Relaxed crystal structures

Cu15Mg8CrO32 (C2/m), relaxed in r2SCAN+U:
{"group": "C2/m", "cell": {"a": 10.921, "b": 10.895, "c": 11.653, "beta": 117.7}, "sites": [["Cu", "2a", 0, 0, 0], ["Cu", "4f", 0.25, 0.25, 0.5], ["Cu", "4h", 0, 0.2484, 0.5], ["Cu", "4i", 0.2436, 0, 0.9937], ["Cu", "8j", 0.0033, 0.3745, 0.7631], ["Cu", "8j", 0.0043, 0.1251, 0.2511], ["Mg", "4i", 0.1982, 0, 0.6364], ["Mg", "4i", 0.3172, 0, 0.374], ["Mg", "8j", 0.1946, 0.2452, 0.1233], ["Cr", "2b", 0, 0.5, 0], ["O", "4i", 0.106, 0, 0.7457], ["O", "4i", 0.1175, 0, 0.2526], ["O", "4i", 0.3894, 0, 0.2464], ["O", "4i", 0.4019, 0, 0.7899], ["O", "8j", 0.107, 0.2508, 0.7464], ["O", "8j", 0.1125, 0.2505, 0.2436], ["O", "8j", 0.1212, 0.1127, 0.9962], ["O", "8j", 0.1257, 0.3621, 0.5021], ["O", "8j", 0.1311, 0.1365, 0.5089], ["O", "8j", 0.1359, 0.3833, 0.0046]]}

Cu15Mg8NiO32 (C2/m), relaxed in r2SCAN+U:
{"group": "C2/m", "cell": {"a": 10.858, "b": 10.859, "c": 11.812, "beta": 117.38}, "sites": [["Cu", "2a", 0, 0, 0], ["Cu", "4f", 0.25, 0.25, 0.5], ["Cu", "4h", 0, 0.2493, 0.5], ["Cu", "4i", 0.2482, 0, 0.9974], ["Cu", "8j", 0.0021, 0.3748, 0.7568], ["Cu", "8j", 0.0014, 0.125, 0.2503], ["Mg", "4i", 0.1934, 0, 0.6304], ["Mg", "4i", 0.3147, 0, 0.3743], ["Mg", "8j", 0.1893, 0.2486, 0.1236], ["Ni", "2b", 0, 0.5, 0], ["O", "4i", 0.1101, 0, 0.7471], ["O", "4i", 0.1153, 0, 0.2521], ["O", "4i", 0.3878, 0, 0.2487], ["O", "4i", 0.3934, 0, 0.7686], ["O", "8j", 0.1119, 0.2504, 0.75], ["O", "8j", 0.1122, 0.2501, 0.2461], ["O", "8j", 0.1242, 0.1131, 0.9993], ["O", "8j", 0.1258, 0.363, 0.5019], ["O", "8j", 0.1283, 0.1365, 0.5052], ["O", "8j", 0.1283, 0.386, 0.0025]]}

Cu16Mg7VO32 (Cm), relaxed in r2SCAN+U:
{"group": "Cm", "cell": {"a": 10.95, "b": 10.941, "c": 11.714, "beta": 117.15}, "sites": [["Cu", "2a", 0, 0, 0], ["Cu", "2a", 0.2484, 0, 0.9984], ["Cu", "2a", 0.4971, 0, 0.9963], ["Cu", "2a", 0.7494, 0, 0.9997], ["Cu", "4b", 0.0034, 0.2487, 0.5032], ["Cu", "4b", 0.2448, 0.3754, 0.2482], ["Cu", "4b", 0.2459, 0.1254, 0.249], ["Cu", "4b", 0.2495, 0.1269, 0.7423], ["Cu", "4b", 0.2511, 0.3754, 0.7462], ["Cu", "4b", 0.2515, 0.2489, 0.5028], ["Mg", "2a", 0.0597, 0, 0.3747], ["Mg", "2a", 0.4426, 0, 0.6237], ["Mg", "2a", 0.5496, 0, 0.3747], ["Mg", "4b", 0.0616, 0.2547, 0.8726], ["Mg", "4b", 0.4349, 0.2493, 0.1236], ["V", "2a", 0.938, 0, 0.6235], ["O", "2a", 0.1086, 0, 0.7222], ["O", "2a", 0.1348, 0, 0.2496], ["O", "2a", 0.3551, 0, 0.2443], ["O", "2a", 0.3623, 0, 0.7428], ["O", "2a", 0.6381, 0, 0.2584], ["O", "2a", 0.6407, 0, 0.7494], ["O", "2a", 0.8588, 0, 0.7251], ["O", "2a", 0.8598, 0, 0.2547], ["O", "4b", 0.1184, 0.363, 0.4952], ["O", "4b", 0.1202, 0.1118, 0.9912], ["O", "4b", 0.1212, 0.134, 0.4991], ["O", "4b", 0.1242, 0.3885, 0.0004], ["O", "4b", 0.1333, 0.2505, 0.2478], ["O", "4b", 0.14, 0.2562, 0.7523], ["O", "4b", 0.3559, 0.251, 0.2459], ["O", "4b", 0.3671, 0.2561, 0.7477], ["O", "4b", 0.3732, 0.112, 0.9987], ["O", "4b", 0.376, 0.3884, 0.0015], ["O", "4b", 0.3814, 0.1377, 0.5008], ["O", "4b", 0.3914, 0.374, 0.5235]]}

Cu15Mg8GeO32 (P1), relaxed in r2SCAN+U:
{"group": "P1", "cell": {"a": 7.674, "b": 11.853, "c": 7.717, "alpha": 70.93, "beta": 90.14, "gamma": 109.47}, "sites": [["Ge", "1a", 1.0232, 0.0408, -0.0205], ["Cu", "1a", 0.8689, 0.2481, 0.8764], ["Cu", "1a", 0.7521, -0.0012, 0.7504], ["Cu", "1a", 0.1251, 0.2552, 0.6133], ["Cu", "1a", 0.2446, 0.4954, 0.2517], ["Cu", "1a", 0.1251, 0.7514, 0.1239], ["Cu", "1a", -0.0037, 0.4993, 0.0007], ["Cu", "1a", 0.3738, 0.7489, 0.875], ["Cu", "1a", 0.5015, -0.0021, 0.4994], ["Cu", "1a", 0.377, 0.25, 0.3706], ["Cu", "1a", 0.2549, 0.0042, 0.2457], ["Cu", "1a", 0.6257, 0.2508, 0.124], ["Cu", "1a", 0.7439, 0.4975, 0.7525], ["Cu", "1a", 0.6242, 0.7493, 0.625], ["Cu", "1a", 0.4942, 0.4968, 0.5026], ["Cu", "1a", 0.8754, 0.7515, 0.374], ["Mg", "1a", 0.3002, 0.3657, 0.9461], ["Mg", "1a", 0.9387, 0.129, 0.3171], ["Mg", "1a", 0.565, 0.8756, 0.1858], ["Mg", "1a", 0.1841, 0.6236, 0.5609], ["Mg", "1a", 0.8039, 0.3739, 0.4416], ["Mg", "1a", 0.4565, 0.1327, 0.7951], ["Mg", "1a", 0.0631, 0.8765, 0.6883], ["Mg", "1a", 0.6874, 0.626, 0.0634], ["O", "1a", 0.1447, 0.2573, 0.3656], ["O", "1a", 0.0966, 0.2192, 0.8884], ["O", "1a", 0.501, 0.4907, 0.743], ["O", "1a", 0.7407, -0.0007, 0.5136], ["O", "1a", 0.3716, 0.2499, 0.6053], ["O", "1a", 0.8743, 0.2511, 0.6405], ["O", "1a", 0.2333, 0.4962, 0.0127], ["O", "1a", 0.0179, 0.011, 0.2278], ["O", "1a", 0.3842, 0.7458, 0.6394], ["O", "1a", 0.3641, 0.7533, 0.1099], ["O", "1a", 0.7677, 1, 0.9883], ["O", "1a", 0.9855, 0.5017, 0.7624], ["O", "1a", 0.612, 0.7479, 0.8629], ["O", "1a", 0.1374, 0.7532, 0.8864], ["O", "1a", 0.4889, 0.9972, 0.2626], ["O", "1a", 0.2556, 0.4973, 0.4894], ["O", "1a", 0.6384, 0.2571, 0.8834], ["O", "1a", 0.6145, 0.2471, 0.3623], ["O", "1a", 0.0063, 0.4959, 0.2394], ["O", "1a", 0.2484, 0.0194, -0.0008], ["O", "1a", 0.8611, 0.2466, 0.1135], ["O", "1a", 0.388, 0.2488, 0.1347], ["O", "1a", 0.7347, 0.5011, 0.5135], ["O", "1a", 0.5134, -0.003, 0.7372], ["O", "1a", 0.8884, 0.7545, 0.135], ["O", "1a", 0.8645, 0.7537, 0.6101], ["O", "1a", 0.2619, 0.995, 0.4864], ["O", "1a", 0.4876, 0.5044, 0.262], ["O", "1a", 0.1131, 0.7502, 0.3613], ["O", "1a", 0.6381, 0.7532, 0.3861], ["O", "1a", 0.993, 1.0014, 0.7662], ["O", "1a", 0.7597, 0.5025, 0.9873]]}

Cu15Mg8GeO32 (C2/m), relaxed in r2SCAN+U:
{"group": "C2/m", "cell": {"a": 10.899, "b": 10.889, "c": 11.76, "beta": 118.13}, "sites": [["Cu", "2a", 0, 0, 0], ["Cu", "4f", 0.25, 0.25, 0.5], ["Cu", "4h", 0, 0.2487, 0.5], ["Cu", "4i", 0.2455, 0, 0.9937], ["Cu", "8j", 0.0049, 0.3745, 0.7582], ["Cu", "8j", 0.0004, 0.1248, 0.2514], ["Mg", "4i", 0.1976, 0, 0.6345], ["Mg", "4i", 0.3149, 0, 0.3745], ["Mg", "8j", 0.1873, 0.2447, 0.1257], ["Ge", "2b", 0, 0.5, 0], ["O", "4i", 0.1123, 0, 0.7484], ["O", "4i", 0.1144, 0, 0.2529], ["O", "4i", 0.3844, 0, 0.2459], ["O", "4i", 0.4023, 0, 0.7837], ["O", "8j", 0.1127, 0.2504, 0.7485], ["O", "8j", 0.1111, 0.2502, 0.2479], ["O", "8j", 0.1216, 0.1135, 0.9973], ["O", "8j", 0.1251, 0.3626, 0.501], ["O", "8j", 0.13, 0.1364, 0.5074], ["O", "8j", 0.1262, 0.3863, 0.0076]]}

Cu16Mg7TiO32 (C2), relaxed in r2SCAN+U:
{"group": "C2", "cell": {"a": 22.346, "b": 7.687, "c": 7.736, "beta": 109.46}, "sites": [["Cu", "4c", 0.0598, 0, 0.9398], ["Cu", "4c", 0.0612, 0.7489, 0.6855], ["Cu", "4c", 0.0616, 0.252, 0.1902], ["Cu", "4c", 0.0624, 0.5016, 0.4396], ["Cu", "4c", 0.1873, 0.0072, 0.8149], ["Cu", "4c", 0.1872, 0.757, 0.0641], ["Cu", "4c", 0.1881, 0.2567, 0.5663], ["Cu", "4c", 0.1883, 0.5067, 0.316], ["Mg", "2a", 0, 0.6173, 0], ["Mg", "4c", 0.1249, 0.3869, 0.8864], ["Mg", "4c", 0.1251, 0.8812, 0.3764], ["Mg", "4c", 0.2499, 0.1313, 0.2488], ["Ti", "2b", 0, 0.1207, 0.5], ["O", "4c", 0.0544, 0.2602, 0.4236], ["O", "4c", 0.0544, 0.9901, 0.6784], ["O", "4c", 0.0605, 0.7525, 0.9182], ["O", "4c", 0.0619, 0.0167, 0.1891], ["O", "4c", 0.063, 0.4902, 0.2038], ["O", "4c", 0.0644, 0.2488, 0.9602], ["O", "4c", 0.0639, 0.5133, 0.6777], ["O", "4c", 0.0644, 0.7379, 0.4521], ["O", "4c", 0.1837, 0.2451, 0.7983], ["O", "4c", 0.1853, 0.019, 0.5766], ["O", "4c", 0.1873, 0.7449, 0.3007], ["O", "4c", 0.1884, 0.7692, 0.8285], ["O", "4c", 0.1877, 0.9951, 0.0517], ["O", "4c", 0.1895, 0.2685, 0.3314], ["O", "4c", 0.1886, 0.4945, 0.5534], ["O", "4c", 0.1891, 0.519, 0.0799]]}

Cu16Mg7FeO32 (C2), relaxed in r2SCAN+U:
{"group": "C2", "cell": {"a": 22.49, "b": 7.678, "c": 7.678, "beta": 109.56}, "sites": [["Cu", "4c", 0.0614, 0, 0.1884], ["Cu", "4c", 0.0614, 0.2507, 0.4384], ["Cu", "4c", 0.0615, 0.5019, 0.6868], ["Cu", "4c", 0.0615, 0.7518, 0.9374], ["Cu", "4c", 0.1874, 0.2536, 0.3138], ["Cu", "4c", 0.1874, 0.504, 0.0635], ["Cu", "4c", 0.1876, 0.0037, 0.5641], ["Cu", "4c", 0.1876, 0.7541, 0.8138], ["Mg", "2a", 0, 0.3717, 0], ["Mg", "4c", 0.1247, 0.1316, 0.8798], ["Mg", "4c", 0.1248, 0.628, 0.3764], ["Mg", "4c", 0.25, 0.3785, 0.75], ["Fe", "2b", 0, 0.8713, 0.5], ["O", "4c", 0.0572, 0.0071, 0.4244], ["O", "4c", 0.0584, 0.7422, 0.691], ["O", "4c", 0.061, 0.5116, 0.9236], ["O", "4c", 0.0618, 0.2372, 0.1984], ["O", "4c", 0.0632, 0.2653, 0.6807], ["O", "4c", 0.0633, 0.491, 0.4515], ["O", "4c", 0.0629, 0.7627, 0.1788], ["O", "4c", 0.0637, 0.9919, 0.954], ["O", "4c", 0.1852, 0.992, 0.7995], ["O", "4c", 0.186, 0.7659, 0.5743], ["O", "4c", 0.1867, 0.4917, 0.3007], ["O", "4c", 0.1882, 0.2415, 0.5528], ["O", "4c", 0.1876, 0.266, 0.0759], ["O", "4c", 0.1882, 0.7421, 0.0523], ["O", "4c", 0.1886, 0.0154, 0.3273], ["O", "4c", 0.1886, 0.5162, 0.8266]]}

Cu16Mg7FeO32 (P1), relaxed in HSE06:
{"group": "P1", "cell": {"a": 7.637, "b": 12.147, "c": 7.661, "alpha": 72.13, "beta": 89.85, "gamma": 108.71}, "sites": [["Cu", "1a", 0, 0, 0], ["Cu", "1a", 0.881, 0.2535, 0.8779], ["Cu", "1a", 0.7499, -0.0002, 0.7503], ["Cu", "1a", 0.1326, 0.2564, 0.6256], ["Cu", "1a", 0.2491, 0.5006, 0.2465], ["Cu", "1a", 0.1219, 0.7504, 0.1214], ["Cu", "1a", -0.0003, 0.4999, -0.0013], ["Cu", "1a", 0.372, 0.7501, 0.871], ["Cu", "1a", 0.4995, -0.0002, 0.4999], ["Cu", "1a", 0.3799, 0.2561, 0.3747], ["Cu", "1a", 0.2498, 0, 0.2498], ["Cu", "1a", 0.6292, 0.2534, 0.1258], ["Cu", "1a", 0.7506, 0.4977, 0.755], ["Cu", "1a", 0.6211, 0.7491, 0.622], ["Cu", "1a", 0.4995, 0.4995, 0.4986], ["Cu", "1a", 0.871, 0.7485, 0.3728], ["Fe", "1a", 0.3207, 0.3794, 0.9434], ["Mg", "1a", 0.9378, 0.125, 0.3164], ["Mg", "1a", 0.5609, 0.8742, 0.1867], ["Mg", "1a", 0.1789, 0.6232, 0.5538], ["Mg", "1a", 0.8219, 0.381, 0.4413], ["Mg", "1a", 0.4402, 0.1256, 0.8113], ["Mg", "1a", 0.0602, 0.8741, 0.6861], ["Mg", "1a", 0.6815, 0.6234, 0.0602], ["O", "1a", 0.1374, 0.2445, 0.3961], ["O", "1a", 0.1275, 0.2675, 0.8592], ["O", "1a", 0.506, 0.4842, 0.7601], ["O", "1a", 0.7395, 0.0059, 0.5111], ["O", "1a", 0.3637, 0.2459, 0.6147], ["O", "1a", 0.8962, 0.2576, 0.6397], ["O", "1a", 0.2325, 0.4894, 0.0124], ["O", "1a", 0.0175, 0.0089, 0.2317], ["O", "1a", 0.3803, 0.7415, 0.639], ["O", "1a", 0.3626, 0.7576, 0.1033], ["O", "1a", 0.7605, 0.9948, 0.9892], ["O", "1a", 0.9896, 0.5048, 0.7614], ["O", "1a", 0.606, 0.7441, 0.8607], ["O", "1a", 0.138, 0.7557, 0.8822], ["O", "1a", 0.4842, 0.9949, 0.266], ["O", "1a", 0.2521, 0.5038, 0.4776], ["O", "1a", 0.6398, 0.2428, 0.8953], ["O", "1a", 0.6192, 0.2605, 0.3583], ["O", "1a", 0.0097, 0.4969, 0.2349], ["O", "1a", 0.2412, 0.0089, 0.0092], ["O", "1a", 0.8608, 0.2446, 0.1182], ["O", "1a", 0.3943, 0.2631, 0.132], ["O", "1a", 0.7465, 0.497, 0.5226], ["O", "1a", 0.516, 0.006, 0.733], ["O", "1a", 0.8821, 0.7448, 0.1382], ["O", "1a", 0.8614, 0.7559, 0.6057], ["O", "1a", 0.2598, 0.9946, 0.4887], ["O", "1a", 0.4836, 0.5021, 0.2478], ["O", "1a", 0.1079, 0.7478, 0.3591], ["O", "1a", 0.6374, 0.7552, 0.3831], ["O", "1a", 0.9843, 0.9945, 0.7665], ["O", "1a", 0.767, 0.504, 0.9882]]}

Cu15Mg8MnO32 (C2/m), relaxed in r2SCAN+U:
{"group": "C2/m", "cell": {"a": 10.873, "b": 10.869, "c": 11.848, "beta": 117.02}, "sites": [["Cu", "2a", 0, 0, 0], ["Cu", "4f", 0.25, 0.25, 0.5], ["Cu", "4h", 0, 0.2495, 0.5], ["Cu", "4i", 0.2464, 0, 0.9961], ["Cu", "8j", 0.0007, 0.3747, 0.2473], ["Cu", "8j", 0.0025, 0.125, 0.2506], ["Mg", "4i", 0.1906, 0, 0.6285], ["Mg", "4i", 0.3145, 0, 0.3751], ["Mg", "8j", 0.1924, 0.2467, 0.1245], ["Mn", "2b", 0, 0.5, 0], ["O", "4i", 0.1086, 0, 0.7463], ["O", "4i", 0.1164, 0, 0.2526], ["O", "4i", 0.3895, 0, 0.7607], ["O", "4i", 0.39, 0, 0.2515], ["O", "8j", 0.1103, 0.2503, 0.7489], ["O", "8j", 0.1131, 0.25, 0.2462], ["O", "8j", 0.1237, 0.1128, 0.9994], ["O", "8j", 0.1259, 0.3628, 0.5019], ["O", "8j", 0.1278, 0.1368, 0.5045], ["O", "8j", 0.1324, 0.3843, 0.0052]]}

Cu15Mg8CoO32 (C2/m), relaxed in r2SCAN+U:
{"group": "C2/m", "cell": {"a": 10.856, "b": 10.855, "c": 11.868, "beta": 117.14}, "sites": [["Cu", "2a", 0, 0, 0], ["Cu", "4f", 0.25, 0.25, 0.5], ["Cu", "4h", 0, 0.2496, 0.5], ["Cu", "4i", 0.248, 0, 0.9974], ["Cu", "8j", 0.0013, 0.125, 0.2503], ["Cu", "8j", 0.0005, 0.3748, 0.7533], ["Mg", "4i", 0.1908, 0, 0.6282], ["Mg", "4i", 0.3139, 0, 0.3748], ["Mg", "8j", 0.1898, 0.2482, 0.1243], ["Co", "2b", 0, 0.5, 0], ["O", "4i", 0.1102, 0, 0.747], ["O", "4i", 0.1154, 0, 0.2523], ["O", "4i", 0.3885, 0, 0.2506], ["O", "4i", 0.3898, 0, 0.7598], ["O", "8j", 0.1124, 0.25, 0.2466], ["O", "8j", 0.1121, 0.2502, 0.7502], ["O", "8j", 0.1245, 0.113, 0], ["O", "8j", 0.1259, 0.363, 0.502], ["O", "8j", 0.1275, 0.1367, 0.5041], ["O", "8j", 0.1292, 0.386, 0.004]]}
